Relaxed structures from a DFT study of a single Co adatom on bare Si(100), with buckled dimers (p(2×2))

They can include metastable forms and reference structures, such as a clean host or a free molecule. Learned potentials proposed many of the starting structures, and made any amorphous part.

A clean slab (H16Si56), relaxed in r2SCAN+rVV10 with the first 32 atoms held:
72
Lattice="10.8715 0 0 0 10.8715 0 0 0 24.7" pbc="T T F"
H 0.814 0.797 2.007
H 6.227 0.815 2
H 1.92 1.904 2.007
H 7.338 1.927 2
H 3.515 3.532 2.007
H 8.969 3.509 2
H 4.622 4.638 2.007
H 10.08 4.621 2
H 6.25 6.233 2.007
H 0.791 6.251 2
H 7.356 7.34 2.007
H 1.903 7.362 2
H 3.533 8.945 2
H 8.951 8.968 2.007
H 4.644 10.056 2
H 10.057 10.074 2.007
Si 0 0 2.929
Si 5.436 0 2.929
Si 2.718 2.718 2.929
Si 8.154 2.718 2.929
Si 0 5.436 2.929
Si 5.436 5.436 2.929
Si 2.718 8.154 2.929
Si 8.154 8.154 2.929
Si 4.077 1.359 4.287
Si 9.513 1.359 4.287
Si 1.359 4.077 4.287
Si 6.795 4.077 4.287
Si 4.077 6.795 4.287
Si 9.513 6.795 4.287
Si 1.359 9.513 4.287
Si 6.795 9.513 4.287
Si 8.145 0.009 5.645
Si 5.484 2.67 5.642
Si 10.824 2.766 5.642
Si 2.709 5.445 5.645
Si 8.163 5.427 5.645
Si 0.048 8.106 5.642
Si 5.388 8.201 5.642
Si 2.727 10.863 5.645
Si 1.334 1.383 6.9
Si 4.101 4.052 6.9
Si 6.77 6.819 6.9
Si 9.537 9.488 6.9
Si 6.817 1.337 7.101
Si 9.49 4.099 7.101
Si 1.381 6.772 7.101
Si 4.055 9.535 7.101
Si 0 0 8.225
Si 2.718 2.718 8.225
Si 5.436 5.436 8.225
Si 8.154 8.154 8.225
Si 5.436 0 8.509
Si 8.154 2.718 8.509
Si 0 5.436 8.509
Si 2.718 8.154 8.509
Si 9.664 1.36 9.76
Si 4.078 1.51 9.76
Si 1.358 3.925 9.76
Si 6.643 4.076 9.76
Si 4.228 6.796 9.76
Si 9.513 6.946 9.76
Si 6.794 9.361 9.76
Si 1.208 9.512 9.76
Si 2.017 0.701 10.492
Si 3.418 4.735 10.492
Si 7.453 6.136 10.492
Si 8.854 10.171 10.492
Si 0.446 2.272 11.217
Si 4.99 3.164 11.217
Si 5.882 7.708 11.217
Si 10.426 8.599 11.217

A clean slab (H16Si56), relaxed in rev-vdW-DF2 with the first 32 atoms held:
72
Lattice="10.8715 0 0 0 10.8715 0 0 0 24.7" pbc="T T F"
H 0.814 0.797 2.007
H 6.227 0.815 2
H 1.92 1.904 2.007
H 7.338 1.927 2
H 3.515 3.532 2.007
H 8.969 3.509 2
H 4.622 4.638 2.007
H 10.08 4.621 2
H 6.25 6.233 2.007
H 0.791 6.251 2
H 7.356 7.34 2.007
H 1.903 7.362 2
H 3.533 8.945 2
H 8.951 8.968 2.007
H 4.644 10.056 2
H 10.057 10.074 2.007
Si 0 0 2.929
Si 5.436 0 2.929
Si 2.718 2.718 2.929
Si 8.154 2.718 2.929
Si 0 5.436 2.929
Si 5.436 5.436 2.929
Si 2.718 8.154 2.929
Si 8.154 8.154 2.929
Si 4.077 1.359 4.287
Si 9.513 1.359 4.287
Si 1.359 4.077 4.287
Si 6.795 4.077 4.287
Si 4.077 6.795 4.287
Si 9.513 6.795 4.287
Si 1.359 9.513 4.287
Si 6.795 9.513 4.287
Si 8.145 0.009 5.654
Si 5.483 2.671 5.653
Si 10.825 2.765 5.653
Si 2.709 5.444 5.654
Si 8.162 5.427 5.654
Si 0.047 8.107 5.653
Si 5.389 8.201 5.653
Si 2.726 10.863 5.654
Si 1.336 1.382 6.922
Si 4.1 4.053 6.922
Si 6.771 6.818 6.922
Si 9.536 9.489 6.922
Si 6.818 1.336 7.116
Si 9.49 4.1 7.116
Si 1.382 6.772 7.116
Si 4.054 9.536 7.116
Si 0 0 8.258
Si 2.718 2.718 8.258
Si 5.436 5.436 8.258
Si 8.154 8.154 8.258
Si 5.436 0 8.53
Si 8.154 2.718 8.53
Si 0 5.436 8.53
Si 2.718 8.154 8.53
Si 9.665 1.369 9.798
Si 4.087 1.512 9.798
Si 1.349 3.924 9.798
Si 6.642 4.067 9.798
Si 4.229 6.804 9.798
Si 9.522 6.947 9.798
Si 6.785 9.36 9.798
Si 1.206 9.503 9.798
Si 2.018 0.7 10.535
Si 3.418 4.736 10.535
Si 7.454 6.136 10.535
Si 8.854 10.172 10.535
Si 0.433 2.284 11.295
Si 5.002 3.151 11.295
Si 5.869 7.72 11.295
Si 10.438 8.587 11.295

A clean slab (H16Si56), relaxed in PBEsol with the first 32 atoms held:
72
Lattice="10.8715 0 0 0 10.8715 0 0 0 24.7" pbc="T T F"
H 0.814 0.797 2.007
H 6.227 0.815 2
H 1.92 1.904 2.007
H 7.338 1.927 2
H 3.515 3.532 2.007
H 8.969 3.509 2
H 4.622 4.638 2.007
H 10.08 4.621 2
H 6.25 6.233 2.007
H 0.791 6.251 2
H 7.356 7.34 2.007
H 1.903 7.362 2
H 3.533 8.945 2
H 8.951 8.968 2.007
H 4.644 10.056 2
H 10.057 10.074 2.007
Si 0 0 2.929
Si 5.436 0 2.929
Si 2.718 2.718 2.929
Si 8.154 2.718 2.929
Si 0 5.436 2.929
Si 5.436 5.436 2.929
Si 2.718 8.154 2.929
Si 8.154 8.154 2.929
Si 4.077 1.359 4.287
Si 9.513 1.359 4.287
Si 1.359 4.077 4.287
Si 6.795 4.077 4.287
Si 4.077 6.795 4.287
Si 9.513 6.795 4.287
Si 1.359 9.513 4.287
Si 6.795 9.513 4.287
Si 8.146 0.008 5.641
Si 5.487 2.666 5.639
Si 10.82 2.769 5.639
Si 2.71 5.444 5.641
Si 8.162 5.428 5.641
Si 0.051 8.102 5.639
Si 5.384 8.205 5.639
Si 2.726 10.864 5.641
Si 1.333 1.385 6.893
Si 4.103 4.051 6.893
Si 6.769 6.82 6.893
Si 9.538 9.487 6.893
Si 6.821 1.333 7.094
Si 9.487 4.103 7.094
Si 1.385 6.769 7.094
Si 4.051 9.539 7.094
Si 0 0 8.219
Si 2.718 2.718 8.219
Si 5.436 5.436 8.219
Si 8.154 8.154 8.219
Si 5.436 0 8.495
Si 8.154 2.718 8.495
Si 0 5.436 8.495
Si 2.718 8.154 8.495
Si 9.673 1.373 9.746
Si 4.091 1.52 9.746
Si 1.345 3.916 9.746
Si 6.634 4.063 9.746
Si 4.238 6.809 9.746
Si 9.527 6.955 9.746
Si 6.781 9.352 9.746
Si 1.198 9.498 9.746
Si 2.009 0.709 10.428
Si 3.427 4.727 10.428
Si 7.445 6.145 10.428
Si 8.863 10.162 10.428
Si 0.45 2.268 11.221
Si 4.986 3.168 11.221
Si 5.886 7.704 11.221
Si 10.422 8.604 11.221
